Relaxed structures: amorphous SiO2/HfO2 with an oxide layer of 75% Bi and 25% Th

Each slab has the added oxide between SiO2 below and HfO2 above. Learned potentials melted, quenched and relaxed it. DFT then relaxed only its middle, for up to 12 steps.

A slab (Bi6Hf24O109Si24Th2), relaxed in r2SCAN:
165
Lattice="10.5 0 0 0 10.5 0 0 0 30" pbc="T T F"
O 3.506 0.895 5.286
O 6.03 0.002 5.413
O 0.724 1.404 5.436
O 8.492 1.073 5.514
O 3.828 8.836 5.725
Si 4.524 10.298 5.949
Si 2.151 1.126 6.169
Si 9.848 1.529 6.294
O 7.426 4.479 6.343
O 1.508 7.546 6.287
Si 7.138 0.727 6.359
O 4.62 3.964 6.398
O 1.972 4.996 6.495
O 9.909 5.659 6.577
O 9.697 3.078 6.7
Si 2.565 8.672 6.769
O 6.497 2.115 6.93
O 1.912 10.171 6.891
Si 6.124 3.7 7.001
Si 8.919 4.444 7.048
Si 0.924 6.165 6.961
O 2.488 2.455 7.065
Si 3.104 3.962 7.066
O 7.571 10.186 7.543
O 4.598 0.019 7.587
O 9.974 0.565 7.607
O 3.237 8.404 8.244
Si 8.942 10.105 8.425
O 6.092 4.233 8.545
O 3.309 4.565 8.531
O 0.801 6.593 8.53
O 8.658 4.427 8.667
O 9.435 8.549 8.659
Si 4.135 9.627 8.872
O 7.171 2.215 9.543
Si 7.379 3.828 9.496
Si 0.006 7.647 9.534
O 3.672 0.386 9.788
O 5.112 8.718 9.803
O 8.538 0.135 9.911
Si 3.691 4.779 10.063
O 4.433 6.191 10.266
O 1.028 8.688 10.327
Si 7.367 1.013 10.594
O 9.598 6.864 10.635
O 6.951 7.052 10.63
O 4.642 3.613 10.745
Si 5.371 7.418 10.778
O 2.284 4.655 10.872
O 5.971 0.282 11.041
O 7.612 4.212 11.06
Si 4.324 0.293 11.267
Si 8.292 7.297 11.518
Si 1.729 8.915 11.8
O 8.418 8.884 11.868
O 3.156 9.792 11.892
O 7.94 1.712 11.969
O 1.563 2.31 12.131
O 4.23 1.532 12.32
Si 4.653 3.117 12.29
Si 1.969 3.875 12.256
O 5.034 7.758 12.31
Si 7.626 3.287 12.425
O 1.977 7.462 12.389
O 0.757 9.898 12.766
O 8.215 6.502 12.931
O 6.083 3.32 12.977
O 3.449 3.87 13.071
O 0.929 4.67 13.145
Bi 9.086 9.976 13.444
O 8.627 3.675 13.583
Bi 3.567 6.99 13.668
Bi 2.013 1.045 13.766
Si 8.186 6.852 14.53
O 3.154 8.872 14.515
Hf 10.293 4.11 14.647
O 0.277 1.964 14.705
O 8.666 8.407 14.735
O 6.777 6.544 15.229
O 9.274 5.871 15.267
O 1.164 5.209 15.846
Si 3.312 9.035 16.131
O 4.132 5.726 16.171
O 4.866 8.6 16.444
O 3.034 0.097 16.48
O 5.561 2.005 16.55
O 2.469 2.79 16.491
O 8.411 1.352 16.716
O 9.805 3.634 16.662
Bi 0.023 1.644 16.911
Hf 5.688 6.836 16.906
O 2.329 8.033 16.915
Hf 2.722 4.68 17.042
Bi 7.302 3.158 17.074
Hf 10.098 5.827 17.244
Bi 6.721 10.086 17.2
Hf 3.888 1.661 17.527
O 9.937 7.73 17.768
O 7.143 8.027 17.845
O 8.509 5.309 18.334
O 4.034 3.639 18.431
O 1.233 5.292 18.439
O 5.161 0.267 18.48
O 5.357 6.011 18.666
O 0.664 10.335 18.749
Th 1.678 8.279 19.034
O 7.862 10.198 19.095
O 7.424 2.867 19.223
O 3.955 8.59 19.334
Hf 8.63 8.142 19.361
O 3.196 1.505 19.584
O 10.354 7.058 20.119
Hf 7.782 4.857 20.155
O 7.422 6.861 20.294
Hf 4.287 10.372 20.346
Hf 4.206 3.151 20.353
Hf 7.565 1.107 20.474
Hf 0.91 5.434 20.539
O 2.546 6.659 20.469
Hf 0.374 0.406 20.594
O 9.446 1.72 20.619
Th 4.928 6.973 20.553
O 5.582 1.608 20.781
O 5.828 4.417 20.937
O 9.542 9.464 20.93
O 2.463 3.983 20.999
O 9.549 4.453 20.954
O 2.305 9.77 20.962
O 5.845 9.255 21.056
O 0.698 0.284 22.634
O 4.193 0.281 22.638
O 7.696 0.282 22.639
O 0.699 5.532 22.63
O 4.184 5.533 22.63
O 7.689 5.532 22.626
O 0.698 3.006 22.832
O 4.196 3.006 22.83
O 7.7 3.007 22.828
O 0.692 8.258 22.825
O 4.191 8.257 22.831
O 7.693 8.256 22.822
Hf 2.446 4.123 23.118
Hf 5.946 4.122 23.112
Hf 9.449 4.121 23.114
Hf 2.442 9.374 23.118
Hf 5.943 9.374 23.122
Hf 9.444 9.374 23.118
Hf 0.698 1.535 24.222
Hf 4.197 1.537 24.221
Hf 7.699 1.539 24.221
Hf 0.692 6.788 24.215
Hf 4.189 6.784 24.215
Hf 7.691 6.787 24.21
O 2.445 0.243 24.593
O 5.946 0.244 24.595
O 9.451 0.243 24.591
O 2.449 2.686 24.648
O 5.95 2.686 24.641
O 9.447 2.687 24.648
O 2.443 5.494 24.592
O 5.939 5.493 24.581
O 9.443 5.496 24.582
O 2.438 7.936 24.645
O 5.944 7.934 24.643
O 9.439 7.936 24.642

A slab (Bi6Hf24O109Si24Th2), relaxed in r2SCAN:
165
Lattice="10.5 0 0 0 10.5 0 0 0 30" pbc="T T F"
O 4.682 3.587 5.436
O 3.889 1.062 5.521
O 7.399 4.626 5.548
O 5.248 6.187 5.514
O 4.439 8.883 5.611
O 2.062 2.992 5.873
Si 5.783 4.693 5.932
O 0.279 1.008 5.953
O 9.86 3.636 6.125
Si 3.622 2.554 6.16
O 8.658 9.953 6.209
O 9.553 6.292 6.282
Si 5.192 7.603 6.309
Si 4.602 10.347 6.318
Si 0.587 2.57 6.445
Si 8.778 4.847 6.449
O 6.201 0.14 6.485
O 6.732 8.081 6.586
O 0.325 8.695 6.72
Si 10.162 10.208 6.75
Si 7.301 9.563 6.988
Si 10.303 7.266 7.374
O 5.727 4.439 7.524
O 4.367 7.405 7.679
O 3.867 2.398 7.779
O 4.069 10.345 7.863
O 8.222 4.952 7.996
O 1.017 6.368 7.99
O 0.714 2.523 8.061
O 10.142 0.188 8.305
O 9.318 7.638 8.618
O 7.586 9.566 8.591
Si 6.739 4.906 8.682
Si 4.22 1.172 8.805
Si 10.347 1.604 9.072
Si 4.479 6.776 9.152
O 8.921 2.272 9.36
O 5.918 6.118 9.352
O 3.118 5.903 9.475
Si 1.471 6.083 9.492
Si 8.49 8.598 9.632
O 5.586 1.258 9.677
O 3.088 1.392 9.965
O 7.263 4.154 10.023
O 0.793 4.741 10.033
O 4.392 8.022 10.164
O 0.783 7.226 10.389
O 0.578 1.307 10.484
O 9.698 9.358 10.456
Si 8.305 3.078 10.623
O 2.104 9.335 10.563
O 7.694 7.773 10.808
O 4.978 3.444 10.975
Si 0.62 8.739 10.953
Si 2.016 1.689 11.129
Si 5.734 2.046 11.135
Si 3.336 8.496 11.278
O 7.332 2.108 11.482
O 9.527 3.593 11.559
Si 0.517 4.256 11.562
O 1.76 3.187 11.734
Bi 4.197 5.052 12.065
O 2.779 7.285 12.18
O 5.75 6.528 12.322
Si 7.273 7.116 12.306
O 4.184 9.437 12.274
O 5.12 1.292 12.427
O 2.461 0.904 12.475
O 0.566 8.742 12.556
O 0.686 5.368 12.693
Si 3.916 0.388 12.961
O 8.207 5.975 13.012
O 7.393 8.261 13.498
Hf 1.226 7.101 13.591
O 4.257 3.973 13.869
Bi 9.135 9.82 14.059
O 3.995 0.031 14.53
O 10.058 7.786 14.584
Bi 4.52 8.378 14.756
O 2.642 7.491 14.887
Si 3.267 3.864 15.117
O 1.91 4.801 15.104
Th 8.284 6.607 15.195
O 2.582 2.397 15.425
O 7.47 10.181 15.434
O 10.324 0.011 15.713
Bi 0.488 3.578 16.081
O 4.151 4.256 16.423
O 6.955 5.082 16.489
O 10.062 5.521 16.488
O 6.446 7.609 16.565
O 3.921 8.957 16.71
Bi 3.411 0.861 16.831
Bi 6.401 3.14 16.996
O 8.963 8.277 16.963
Hf 7.22 9.447 17.175
O 1.079 8.229 17.374
Hf 10.38 9.84 17.513
O 1.552 3.503 17.916
O 1.492 0.594 18.032
Hf 2.95 7.832 17.992
O 5.67 0.022 18.064
Hf 6.343 6.284 18.123
Hf 10.443 6.692 18.136
O 8.602 0.177 18.191
O 8.178 2.991 18.219
O 4.349 6.394 18.17
Hf 3.352 4.567 18.271
O 4.055 2.419 18.385
O 1.849 6.048 18.444
O 8.39 6.137 18.529
O 5.686 4.269 18.697
O 6.695 8.21 19.267
O 9.898 8.331 19.352
O 3.539 8.722 19.582
Hf 8.501 1.393 19.786
Th 1.498 2.087 19.807
Hf 8.424 4.366 19.847
Hf 5.199 9.746 19.82
O 9.923 3.007 19.987
O 3.361 3.982 20.219
Hf 5.001 2.757 20.259
O 9.919 5.847 20.346
Hf 8.429 7.516 20.279
O 10.308 0.582 20.404
O 3.771 0.886 20.414
O 6.877 0.285 20.498
O 7.034 2.847 20.453
O 7.019 5.829 20.495
O 1.606 4.187 22.07
O 5.105 4.186 22.07
O 8.6 4.188 22.073
O 1.616 9.437 22.066
O 5.117 9.436 22.071
O 8.611 9.439 22.067
O 1.608 1.466 22.26
O 5.11 1.465 22.267
O 8.609 1.469 22.264
O 1.61 6.715 22.264
O 5.112 6.716 22.266
O 8.611 6.716 22.265
Hf 10.359 0.354 22.546
Hf 3.359 0.352 22.55
Hf 6.86 0.352 22.553
Hf 3.36 5.603 22.551
Hf 6.859 5.601 22.554
Hf 10.359 5.603 22.553
Hf 1.606 2.938 23.653
Hf 5.106 2.94 23.655
Hf 8.606 2.938 23.657
Hf 1.613 8.19 23.652
Hf 5.114 8.189 23.657
Hf 8.613 8.189 23.654
O 3.355 4.237 24.027
O 6.849 4.234 24.03
O 10.351 4.234 24.027
O 3.364 9.488 24.027
O 6.865 9.485 24.029
O 10.362 9.485 24.019
O 3.354 1.794 24.076
O 6.858 1.792 24.081
O 10.358 1.791 24.077
O 3.361 7.046 24.076
O 6.863 7.042 24.081
O 10.363 7.043 24.08

A slab (Bi6Hf24O109Si24Th2), relaxed in r2SCAN:
165
Lattice="10.5 0 0 0 10.5 0 0 0 30" pbc="T T F"
O 6.337 0.711 5.439
O 6.951 3.549 5.369
O 4.456 2.57 5.739
O 8.089 6.135 5.694
O 9.718 8.455 5.751
Si 6.037 2.273 5.88
O 7.079 8.586 5.921
O 1.895 8.942 5.903
O 0.237 0.528 6.046
Si 7.242 4.876 6.341
Si 8.378 7.651 6.287
Si 0.393 9.435 6.345
O 2.039 2.406 6.376
O 3.613 6.975 6.43
O 4.548 9.423 6.41
Si 6.135 9.835 6.36
O 5.799 5.492 6.735
Si 3.227 8.515 6.758
O 9.952 2.892 6.867
Si 0.662 1.818 6.952
Si 3.451 2.865 6.995
O 3.433 4.455 7.277
Si 4.321 5.8 7.301
O 6.229 2.314 7.478
O 8.01 4.345 7.686
O 8.595 7.397 7.874
O 6.647 10.227 7.858
O 0.296 9.447 7.958
Si 8.977 3.139 8.149
O 2.76 8.645 8.332
O 3.767 2.085 8.412
Si 6.831 1.205 8.479
O 0.946 1.65 8.563
O 8.358 1.677 8.581
O 4.397 6.359 8.797
Si 1.286 8.733 9.019
O 0.512 7.299 9.196
Si 9.338 7.372 9.33
Si 2.382 2.008 9.374
O 9.821 3.69 9.406
O 6.063 1.111 9.895
O 2.296 3.497 9.999
O 8.963 6.02 10.181
O 8.805 8.626 10.194
Si 4.393 6.854 10.317
O 1.237 9.291 10.531
O 2.652 0.983 10.57
Si 9.817 4.729 10.629
O 3.806 8.31 10.683
O 3.289 5.851 10.929
Si 2.267 4.643 11.116
O 0.781 5.257 11.1
O 5.777 6.832 11.166
Si 6.042 0.576 11.412
O 6.391 9.481 11.591
O 9.259 3.929 11.913
Bi 2.222 8.158 12.001
Si 3.056 0.81 12.138
O 7.282 1.367 12.095
O 4.681 1.058 12.167
Si 6.119 7.987 12.325
Bi 8.984 8.988 12.287
O 2.712 4.198 12.586
O 7.63 7.541 12.801
O 2.776 9.901 12.846
O 2.123 1.787 13.035
Si 9.511 3.625 13.5
Bi 6.418 4.154 13.621
O 5.11 8.1 13.558
Si 7.765 1.227 13.652
O 9.184 2.033 13.738
Si 2.105 3.246 13.744
O 8.018 10.172 13.941
O 0.559 3.764 13.972
O 8.408 4.542 14.239
O 6.672 2.024 14.573
O 5.372 5.23 14.928
O 3.088 3.284 14.982
Th 5.024 8.205 15.941
Bi 5.014 1.268 16.266
O 3.451 6.775 16.327
O 10.435 6.161 16.467
Th 3.922 4.705 16.57
O 9.19 3.632 16.73
O 3.447 9.936 16.724
Bi 9.294 1.526 16.794
Bi 9.44 8.144 16.775
O 6.345 10.175 16.767
O 6.446 6.919 16.921
O 0.306 9.891 16.922
O 5.727 3.154 17.006
O 1.279 3.776 16.953
Si 10.405 4.65 17.026
Hf 2.018 10.149 18.017
O 7.873 1.449 18.427
O 2.67 1.633 18.406
O 7.909 8.522 18.524
O 0 1.626 18.559
O 10.341 7.907 18.637
O 5.305 1.309 18.707
O 10.449 4.912 18.721
O 5.184 5.017 18.693
O 2.462 8.242 18.664
O 5.26 8.455 18.726
O 7.694 4.934 18.751
O 2.56 4.976 18.756
Hf 6.56 3.25 18.91
Hf 6.598 6.697 18.917
Hf 6.541 10.131 18.912
Hf 1.428 3.141 19.005
Hf 1.387 6.63 19.183
O 2.84 10.22 20.061
Hf 3.942 1.403 20.209
Hf 9.268 1.373 20.239
Hf 3.904 8.448 20.24
Hf 9.08 4.921 20.28
Hf 3.963 4.958 20.312
Hf 9.219 8.51 20.254
O 8.094 3.089 20.391
O 8.085 6.756 20.413
O 8.002 10.231 20.363
O 2.857 3.15 20.478
O 5.385 3.206 20.611
O 2.812 6.688 20.619
O 0.14 3.151 20.671
O 0.116 6.606 20.748
O 5.346 6.67 20.668
O 0.002 10.154 20.667
O 5.318 10.152 20.69
O 4.192 1.418 22.358
O 9.444 1.417 22.352
O 4.193 4.917 22.359
O 9.444 4.918 22.353
O 4.194 8.417 22.358
O 9.444 8.417 22.354
O 1.471 1.412 22.554
O 6.719 1.413 22.554
O 1.471 4.913 22.552
O 6.72 4.913 22.553
O 1.472 8.413 22.55
O 6.721 8.412 22.554
Hf 0.358 3.163 22.837
Hf 5.607 3.163 22.842
Hf 0.358 6.662 22.836
Hf 5.607 6.663 22.842
Hf 0.359 10.162 22.837
Hf 5.608 10.162 22.843
Hf 2.944 1.411 23.943
Hf 8.196 1.412 23.938
Hf 2.943 4.912 23.942
Hf 8.195 4.912 23.939
Hf 2.943 8.411 23.941
Hf 8.196 8.411 23.94
O 4.239 3.164 24.316
O 9.491 3.164 24.309
O 4.239 6.665 24.316
O 9.492 6.665 24.311
O 4.239 10.164 24.315
O 9.491 10.166 24.31
O 1.798 3.163 24.364
O 7.051 3.163 24.364
O 1.798 6.662 24.364
O 7.05 6.662 24.367
O 1.799 10.162 24.365
O 7.051 10.162 24.366

A slab (Bi6Hf24O109Si24Th2), relaxed in r2SCAN:
165
Lattice="10.5 0 0 0 10.5 0 0 0 30" pbc="T T F"
O 7.549 8.555 5.334
O 9.002 6.321 5.516
O 10.416 8.448 5.471
O 5.518 10.246 5.678
O 6.22 2.295 5.866
Si 8.935 7.883 5.875
O 3.552 1.296 5.976
O 8.865 1.651 6.059
O 2.024 6.709 6.128
O 2.268 9.375 6.087
O 0.997 1.225 6.204
O 8.237 4.099 6.325
O 0.493 4.634 6.274
Si 5.123 1.172 6.356
Si 1.264 8.144 6.375
Si 6.49 9.203 6.413
Si 9.44 5.14 6.544
Si 2.34 0.419 6.61
Si 7.66 2.62 6.578
Si 10.136 1.412 7.029
Si 1.809 5.321 6.994
O 3.163 4.462 7.297
O 5.609 8.139 7.269
O 8.773 8.165 7.484
O 7.305 10.165 7.461
O 9.89 0.076 7.907
O 0.75 8.021 7.924
O 5.156 1.197 7.994
O 9.471 5.821 8.021
O 10.246 2.674 8.058
O 2.434 0.303 8.22
O 7.465 2.416 8.182
Si 8.641 9.618 8.186
O 1.423 5.681 8.547
O 5.323 3.706 8.694
Si 4.047 4.688 8.689
O 4.529 6.225 8.7
Si 0.167 6.698 8.72
Si 5.025 7.752 8.744
Si 6.013 2.256 8.891
O 3.753 8.69 9.161
Si 10.285 2.835 9.642
Si 2.953 10.066 9.644
O 6.257 7.807 9.772
O 8.342 9.462 9.771
O 1.31 2.872 10.099
O 3.392 4.329 10.119
O 9.515 4.155 10.209
O 10.205 7.034 10.184
O 6.446 1.786 10.328
O 9.552 1.57 10.353
O 3.921 0.567 10.529
Si 7.213 8.726 10.695
O 1.78 9.641 10.782
Si 2.342 3.61 11.103
Si 9.58 7.139 11.647
O 6.283 9.649 11.595
O 8.068 7.712 11.66
Si 6.824 2.291 11.799
Si 9.067 4.203 11.765
O 7.485 3.792 11.88
Si 4.09 1.293 12.021
Si 9.5 1.449 11.963
O 2.902 2.381 12.024
O 1.726 4.678 12.114
Si 0.99 9.516 12.248
O 10.459 0.285 12.443
O 7.948 1.28 12.428
O 9.417 5.667 12.369
O 0.056 8.17 12.389
O 5.395 2.208 12.494
O 9.866 2.97 12.539
O 4.103 0.204 13.203
Bi 5.115 8.919 13.235
O 1.831 9.498 13.604
Bi 1.504 4.319 14.185
O 6.786 9.515 14.401
O 2.123 6.276 14.495
O 3.358 3.502 14.702
Bi 8.263 8.203 15.154
Bi 7.143 1.463 15.481
O 3.916 8.703 15.521
O 9.904 9.368 15.592
Th 1.62 9.53 15.825
O 6.173 3.32 15.886
Bi 3.42 6.309 16.096
O 5.376 0.668 16.416
Th 4.046 2.79 16.614
O 7.048 8.447 16.841
O 2.349 1.046 16.864
O 2.278 4.549 16.891
O 1.998 7.582 17.047
Hf 5.082 9.228 17.047
O 8.125 1.639 17.313
Bi 7.091 4.244 17.864
O 5.147 4.917 18.108
O 5.222 7.518 18.332
O 3.451 9.569 18.392
O 5.979 2.43 18.667
O 0.634 2.578 18.668
O 7.984 6.241 18.728
O 0.887 9.656 18.681
O 8.561 9.671 18.721
Hf 1.64 4.436 18.762
O 0.418 6.138 18.765
O 6.033 9.886 18.826
Hf 2.015 0.927 18.925
Hf 7.37 0.875 18.989
O 3.181 2.926 18.975
Hf 7.306 8.07 18.969
Hf 1.984 7.787 19.123
O 2.941 5.852 19.357
Hf 4.811 6.236 19.929
O 8.675 4.117 19.963
Hf 9.534 6.022 20.188
Hf 9.941 9.636 20.212
O 3.494 0.827 20.314
Hf 4.773 2.583 20.268
Hf 9.97 2.669 20.321
Hf 4.595 9.611 20.262
O 8.767 1.049 20.372
O 8.757 7.906 20.465
O 3.481 7.961 20.47
O 0.781 0.871 20.677
O 0.706 4.37 20.711
O 5.596 4.431 20.696
O 6.056 7.895 20.679
O 0.739 7.986 20.694
O 6.011 0.958 20.756
O 4.783 2.664 22.366
O 10.035 2.667 22.357
O 4.784 6.161 22.366
O 10.036 6.159 22.356
O 4.788 9.66 22.364
O 10.039 9.659 22.356
O 2.063 2.655 22.558
O 7.31 2.659 22.561
O 2.063 6.155 22.56
O 7.312 6.158 22.562
O 2.065 9.656 22.555
O 7.313 9.658 22.557
Hf 0.953 0.905 22.84
Hf 6.2 0.908 22.85
Hf 0.95 4.406 22.843
Hf 0.953 7.904 22.841
Hf 6.201 7.909 22.85
Hf 6.198 4.409 22.852
Hf 8.788 2.659 23.944
Hf 8.789 6.157 23.945
Hf 3.535 9.655 23.948
Hf 8.789 9.657 23.942
Hf 3.534 2.654 23.951
Hf 3.535 6.154 23.951
O 4.831 0.908 24.322
O 10.083 0.91 24.31
O 4.829 4.409 24.325
O 10.081 4.411 24.317
O 4.831 7.907 24.321
O 10.083 7.907 24.312
O 2.389 0.903 24.372
O 7.643 0.907 24.371
O 2.388 4.403 24.373
O 7.641 4.408 24.375
O 2.389 7.907 24.372
O 7.643 7.91 24.372

A slab (Bi6Hf24O109Si24Th2), relaxed in r2SCAN:
165
Lattice="10.5 0 0 0 10.5 0 0 0 30" pbc="T T F"
O 5.884 4.93 5.375
O 6.747 2.186 5.461
O 7.482 9.965 5.527
O 4.007 6.961 5.659
O 6.456 7.503 5.673
O 4.28 2.982 5.824
O 2.395 1.121 5.943
O 2.08 8.963 5.867
Si 5.82 3.424 6.031
O 1.711 3.65 6.027
O 1.597 6.34 5.996
Si 5.43 6.338 6.102
Si 7.099 0.85 6.327
Si 2.645 7.499 6.349
Si 7.484 8.54 6.339
O 9.919 5.189 6.446
O 8.898 7.745 6.386
Si 2.865 2.581 6.464
Si 1.023 4.974 6.638
Si 1.762 10.338 6.698
O 0.201 0.15 7.027
O 5.765 0.5 7.227
O 8.332 1.097 7.347
Si 9.241 6.435 7.276
O 6.34 3.605 7.571
O 5.428 6.012 7.717
O 7.07 8.876 7.887
O 7.943 5.783 7.967
O 2.886 7.628 7.953
O 3.097 2.569 8.063
O 2.472 10.2 8.141
Si 9.657 0.679 8.158
O 1.308 4.886 8.24
Si 6.574 5.019 8.354
O 10.321 6.966 8.397
Si 6.027 9.979 8.477
Si 3.154 8.936 8.875
O 10.076 2.051 8.952
Si 2.351 3.829 9.043
O 4.735 9.194 9.005
O 9.553 10.197 9.489
O 6.653 0.379 9.613
O 3.515 4.636 9.832
Si 0.734 7.278 9.801
O 6.699 4.72 9.93
O 1.856 8.557 9.9
O 1.346 3.297 10.257
Si 10.34 2.701 10.361
O 1.629 6.15 10.568
O 9.038 3.591 10.748
O 9.914 7.413 10.731
Si 9.603 0.1 11.086
Si 7.432 3.817 11.063
Si 3.12 5.688 11.098
Si 6.631 0.831 11.156
O 6.567 2.451 11.208
O 10.496 1.439 11.39
O 4.176 6.855 11.445
O 8.142 0.501 11.652
O 5.579 10.46 11.962
O 10.105 9.482 12.132
Si 9.436 7.959 12.158
O 7.843 8.077 12.325
O 2.942 4.715 12.428
O 7.357 4.579 12.464
Th 5.582 8.331 12.818
Bi 1.754 3.19 13.256
O 10.206 7.17 13.34
O 0.192 4.493 13.636
Si 7.127 5.104 13.966
O 6.091 6.374 13.953
Si 10.135 5.853 14.293
Bi 8.562 0.141 14.408
O 4.07 9.065 14.397
O 2.79 6.806 14.549
O 8.53 5.655 14.569
O 6.762 9.638 14.661
Bi 4.045 5.141 14.804
O 6.586 4.022 15.032
O 2.659 3.348 15.149
Si 3.022 8.21 15.296
O 0.243 6.212 15.733
O 1.644 8.891 15.841
O 8.399 1.561 16.02
O 9.438 9.562 15.975
O 5.484 1.741 16.226
Bi 5.486 10.089 16.489
Bi 7.18 6.461 16.819
Hf 0.04 7.928 16.762
O 3.74 8.073 16.787
O 3.192 0.405 16.946
Hf 7.001 2.945 16.891
O 3.992 5.313 16.907
Th 3.601 2.559 17.319
O 7.973 4.641 17.41
O 8.838 7.363 17.52
Bi 10.314 3.744 17.581
Hf 9.049 0.304 17.66
O 7.182 9.983 17.98
Hf 2.364 9.459 18.054
O 1.93 3.648 18.226
O 0.245 9.607 18.235
O 10.441 1.685 18.331
O 5.523 3.517 18.326
O 1.344 7.351 18.328
O 7.78 1.951 18.435
Hf 3.838 6.72 18.412
O 5.894 6.989 18.583
O 4.993 0.675 19.072
O 3.565 8.498 19.307
O 10.388 4.647 19.378
O 2.289 0.457 19.503
Hf 6.965 0.66 19.791
O 3.616 5.25 19.805
O 8.906 0.117 19.853
O 8.76 7.432 20.104
Hf 0.297 0.638 20.183
Hf 1.709 4.156 20.182
Hf 0.209 7.49 20.192
Hf 5.241 4.053 20.281
Hf 6.879 7.53 20.291
O 3.567 2.771 20.354
Hf 3.879 0.868 20.615
O 6.419 9.407 20.837
O 6.206 2.272 20.863
O 0.995 2.377 20.907
O 6.345 5.684 20.874
O 1.262 5.993 20.932
O 0.867 9.251 20.862
O 4.979 0.596 22.508
O 10.227 0.599 22.506
O 4.974 4.086 22.51
O 10.223 4.086 22.516
O 4.977 7.586 22.503
O 10.226 7.585 22.505
O 2.252 0.589 22.697
O 7.502 0.593 22.704
O 2.248 4.085 22.71
O 7.499 4.09 22.713
O 2.248 7.583 22.694
O 7.499 7.591 22.701
Hf 1.132 2.336 22.996
Hf 6.384 2.34 22.998
Hf 1.131 5.834 22.995
Hf 6.384 5.839 22.992
Hf 1.136 9.337 22.983
Hf 6.386 9.341 22.991
Hf 3.718 0.586 24.087
Hf 8.971 0.59 24.09
Hf 3.719 4.084 24.093
Hf 8.968 4.089 24.099
Hf 3.717 7.584 24.082
Hf 8.968 7.589 24.088
O 10.26 9.341 24.45
O 2.568 2.332 24.522
O 5.008 2.338 24.467
O 7.82 2.339 24.526
O 10.26 2.336 24.469
O 2.569 5.839 24.518
O 5.007 5.838 24.459
O 7.818 5.844 24.52
O 10.258 5.841 24.466
O 2.569 9.334 24.508
O 5.007 9.337 24.454
O 7.821 9.34 24.519
